Relaxed structures: BiSO3F

Films of BiSO3F with (010) faces were cut to different thicknesses. Each has the bulk's composition, and bare surfaces. Indices refer to the conventional cell of the ordered crystal (P21/m). The in-plane lattice was held at the bulk's, and all atoms relaxed.

The (010) surface of BiSO3F (P21/m), 3.5 Å film, relaxed in PBEsol:
6
Lattice="6.5026 -0.0004 0 -0.4646 4.53 0 0 0 15.3452" pbc="T T F"
O 4.998 4.46 6.471
Bi 0.731 0.27 7.673
O 3.334 0.304 7.673
F 0.568 2.562 7.673
S 4.06 3.936 7.673
O 4.998 4.46 8.875

The (010) surface of BiSO3F (P21/m), 3.5 Å film, relaxed in r2SCAN:
6
Lattice="6.4747 0.3652 0 -0.2078 4.5489 0 0 0 15.3452" pbc="T T F"
O 5.248 4.818 6.48
Bi 0.761 0.096 7.673
O 3.366 0.809 7.673
F 0.62 2.281 7.673
S 4.266 4.38 7.673
O 5.248 4.818 8.865

The (010) surface of BiSO3F (P21/m), 7.1 Å film, relaxed in PBEsol:
12
Lattice="6.5026 -0.0004 0 -0.4646 4.53 0 0 0 18.8948" pbc="T T F"
O 4.793 3.79 6.668
O 3.22 0.188 7.654
Bi 0.838 0.068 7.768
S 3.848 3.685 7.838
F 0.698 2.413 7.917
O 4.883 4.454 8.942
O 1.155 0.076 9.952
F 5.34 2.116 10.978
S 2.19 0.845 11.056
Bi 5.2 4.461 11.127
O 2.818 4.342 11.241
O 1.245 0.739 12.227

The (010) surface of BiSO3F (P21/m), 7.1 Å film, relaxed in r2SCAN:
12
Lattice="6.4747 0.3652 0 -0.2078 4.5489 0 0 0 18.8948" pbc="T T F"
O 5.025 3.791 6.794
O 3.186 0.209 7.681
Bi 0.881 0.053 7.785
F 1.006 2.482 8.048
S 4.122 3.8 7.977
O 5.103 4.763 8.957
O 1.164 0.151 9.938
F 5.261 2.433 10.846
S 2.145 1.114 10.918
Bi 5.385 4.861 11.11
O 3.081 4.705 11.214
O 1.242 1.123 12.101

The (010) surface of BiSO3F (P21/m), 10.6 Å film, relaxed in PBEsol:
18
Lattice="6.5026 -0.0004 0 -0.4646 4.53 0 0 0 22.4443" pbc="T T F"
O 4.971 4.361 6.486
O 3.309 0.372 7.594
S 3.988 3.921 7.578
Bi 0.857 0.273 7.779
F 0.661 2.595 7.897
O 4.93 4.407 8.858
O 1.173 0.277 10.059
S 2.175 0.642 11.222
F 5.186 1.853 11.222
O 2.728 4.044 11.222
Bi 5.048 4.217 11.222
O 1.173 0.277 12.385
O 4.93 4.407 13.587
F 0.661 2.595 14.548
Bi 0.857 0.273 14.665
O 3.309 0.372 14.85
S 3.988 3.921 14.866
O 4.971 4.361 15.959

The (010) surface of BiSO3F (P21/m), 10.6 Å film, relaxed in r2SCAN:
18
Lattice="6.4747 0.3652 0 -0.2078 4.5489 0 0 0 22.4443" pbc="T T F"
O 5.2 4.457 6.568
O 3.24 0.419 7.573
S 4.265 4.112 7.71
Bi 0.857 0.347 7.816
F 0.92 2.78 8.129
O 5.326 0.329 8.891
O 1.18 0.429 10.061
S 2.135 0.862 11.222
F 5.119 2.091 11.222
O 3.014 4.354 11.222
Bi 5.279 4.535 11.222
O 1.18 0.429 12.383
O 5.326 0.329 13.553
F 0.92 2.78 14.315
Bi 0.857 0.347 14.628
S 4.265 4.112 14.734
O 3.24 0.419 14.872
O 5.2 4.457 15.877
